Relaxed structures: P63/mmc Pm(0001) on Fm-3m Au(111)

12 cells of Pm(0001) on 19 of Au(111), with [1-100] along [2-53]; the film is strained by −0.1% and −0.1% in the plane and +0.1% along its normal. The learned potential PET-MAD placed the film on the substrate, for up to three pairs of terminations. DFT then relaxed up to 6 Å on each side of the interface, with the rest of the substrate held and the rest of the film rigid, and the same atoms of each slab alone.

The interface (Au95Pm48), relaxed in r2SCAN+rVV10:
143
Lattice="-1.4537 -12.5892 0 10.1757 -7.5535 0 0 0 34.56" pbc="T T F"
Au 8.724 -18.467 6.764
Au 4.363 -15.949 6.764
Au 7.27 -15.949 6.764
Au 0.002 -13.431 6.764
Au 2.909 -13.431 6.764
Au 5.816 -13.431 6.764
Au 8.724 -13.431 6.764
Au 1.455 -10.913 6.764
Au 4.362 -10.913 6.764
Au 7.27 -10.913 6.764
Au 0.002 -8.395 6.764
Au 2.909 -8.396 6.764
Au 5.816 -8.396 6.764
Au 8.724 -8.395 6.764
Au 1.455 -5.878 6.764
Au 4.362 -5.878 6.764
Au 7.27 -5.878 6.764
Au 0.002 -3.36 6.764
Au 2.909 -3.36 6.764
Au 7.269 -17.629 9.192
Au 2.908 -15.111 9.192
Au 5.815 -15.111 9.192
Au 8.722 -15.111 9.192
Au 1.454 -12.593 9.192
Au 4.361 -12.593 9.192
Au 7.269 -12.593 9.192
Au 0 -10.075 9.192
Au 2.908 -10.075 9.192
Au 5.815 -10.075 9.192
Au 8.722 -10.075 9.192
Au 1.454 -7.558 9.192
Au 4.361 -7.558 9.192
Au 7.269 -7.558 9.192
Au 0 -5.04 9.192
Au 2.908 -5.04 9.192
Au 5.815 -5.04 9.192
Au 1.454 -2.522 9.192
Au 0 -0.004 9.192
Au 5.815 -16.786 11.563
Au 8.722 -16.786 11.563
Au 1.454 -14.268 11.563
Au 4.361 -14.268 11.563
Au 7.268 -14.268 11.563
Au 0 -11.75 11.563
Au 2.907 -11.75 11.563
Au 5.815 -11.75 11.563
Au 8.722 -11.75 11.563
Au 1.454 -9.232 11.563
Au 4.361 -9.232 11.563
Au 7.268 -9.232 11.563
Au 0 -6.714 11.563
Au 2.907 -6.714 11.563
Au 5.815 -6.714 11.563
Au 8.722 -6.714 11.563
Au 1.454 -4.196 11.563
Au 4.361 -4.196 11.563
Au 0 -1.679 11.563
Au 4.363 -15.957 13.903
Au 7.235 -15.996 13.903
Au 0.045 -13.438 13.902
Au 5.804 -13.437 13.928
Au 1.437 -10.897 13.916
Au 4.335 -10.931 13.916
Au 2.894 -8.38 13.896
Au 5.726 -8.376 13.851
Au 8.789 -8.387 13.901
Au 1.429 -5.88 13.94
Au -0.01 -3.356 13.938
Au 2.92 -3.363 13.9
Au 8.723 -18.47 13.963
Au 8.72 -13.454 13.966
Au 7.243 -10.921 13.991
Au -0.008 -8.368 13.991
Au 4.365 -5.856 13.975
Au 7.249 -5.934 13.977
Au 2.917 -13.45 14.217
Au 7.171 -8.873 16.079
Au 6.307 -17.215 16.442
Au 7.911 -14.912 16.407
Au 5.086 -14.72 16.408
Au 8.184 -12.192 16.434
Au 0.349 -12.101 16.387
Au 5.49 -11.959 16.386
Au 2.878 -11.288 16.373
Au -0.74 -9.612 16.443
Au 1.811 -8.649 16.434
Au 2.896 -6.153 16.405
Au 0.702 -4.624 16.422
Au 4.422 -3.879 16.363
Au 2.214 -2.216 16.381
Au 4.531 -9.04 16.5
Au 9.67 -9.661 16.579
Au 9.222 -6.915 16.575
Au 5.696 -6.448 16.59
Pm 2.87 -13.702 18.029
Pm 0.102 -6.971 18.116
Au 6.961 -10.476 18.336
Pm 6.619 -13.622 18.767
Pm 1.181 -10.265 18.829
Pm 7.358 -7.638 18.818
Pm 2.523 -4.078 18.777
Pm 4.545 -16.842 18.88
Pm 3.758 -7.397 18.896
Pm 0.743 -0.637 18.904
Pm 7.933 -17.244 18.978
Pm 9.482 -11.328 19.102
Pm 4.327 -10.793 19.062
Pm 7.027 -9.992 21.496
Pm 1.383 -12.397 21.717
Pm 1.877 -6.087 21.696
Pm 8.557 -13.325 21.83
Pm 4.853 -12.895 21.844
Pm -0.199 -9.05 21.796
Pm 9.266 -6.928 21.817
Pm 5.632 -6.469 21.817
Pm 4.157 -3.174 21.759
Pm 6.336 -16.143 21.932
Pm 3.403 -9.359 21.974
Pm 0.581 -2.66 21.985
Pm 8.312 -15.311 24.779
Pm 4.678 -14.892 24.779
Pm 6.858 -11.954 24.779
Pm 3.224 -11.534 24.779
Pm -0.41 -11.115 24.779
Pm 9.039 -9.017 24.779
Pm 5.405 -8.597 24.779
Pm 1.77 -8.177 24.779
Pm 7.585 -5.659 24.779
Pm 3.951 -5.24 24.779
Pm 0.317 -4.82 24.779
Pm 2.497 -1.883 24.779
Pm 6.379 -16.132 27.632
Pm 8.559 -13.194 27.632
Pm 4.925 -12.775 27.632
Pm 1.291 -12.355 27.632
Pm 7.105 -9.837 27.632
Pm 3.471 -9.418 27.632
Pm -0.163 -8.998 27.632
Pm 9.286 -6.9 27.632
Pm 5.652 -6.48 27.632
Pm 2.018 -6.06 27.632
Pm 4.198 -3.123 27.632
Pm 0.564 -2.703 27.632

The strained slab of P63/mmc Pm(0001) alone (Pm48), relaxed in r2SCAN+rVV10:
48
Lattice="-1.4537 -12.5892 0 10.1757 -7.5535 0 0 0 22.4" pbc="T T F"
Pm 7.792 -18.104 7.013
Pm 6.348 -14.739 7.032
Pm 8.516 -11.821 7.037
Pm 4.88 -11.386 7.013
Pm 1.25 -10.982 7.036
Pm 3.441 -8.025 7.03
Pm 5.61 -5.107 7.037
Pm 1.973 -4.671 7.013
Pm 0.535 -1.311 7.03
Pm 2.706 -14.333 7.052
Pm 7.068 -8.458 7.053
Pm -0.201 -7.619 7.051
Pm 6.13 -16.85 9.807
Pm 8.289 -13.907 9.818
Pm 4.676 -13.478 9.815
Pm 1.019 -13.068 9.818
Pm 6.835 -10.566 9.815
Pm 3.221 -10.134 9.809
Pm -0.433 -9.725 9.815
Pm 9.037 -7.603 9.815
Pm 5.381 -7.195 9.817
Pm 1.771 -6.764 9.814
Pm 3.929 -3.851 9.816
Pm 0.312 -3.42 9.809
Pm 8.081 -15.987 12.834
Pm 4.447 -15.567 12.834
Pm 6.628 -12.63 12.834
Pm 2.993 -12.21 12.834
Pm -0.641 -11.791 12.834
Pm 8.808 -9.692 12.834
Pm 5.174 -9.273 12.834
Pm 1.54 -8.853 12.834
Pm 7.354 -6.335 12.834
Pm 3.72 -5.916 12.834
Pm 0.086 -5.496 12.834
Pm 2.267 -2.558 12.834
Pm 6.148 -16.808 15.687
Pm 8.328 -13.87 15.687
Pm 4.694 -13.45 15.687
Pm 1.06 -13.031 15.687
Pm 6.875 -10.513 15.687
Pm 3.24 -10.093 15.687
Pm -0.394 -9.674 15.687
Pm 9.055 -7.576 15.687
Pm 5.421 -7.156 15.687
Pm 1.787 -6.736 15.687
Pm 3.967 -3.799 15.687
Pm 0.333 -3.379 15.687
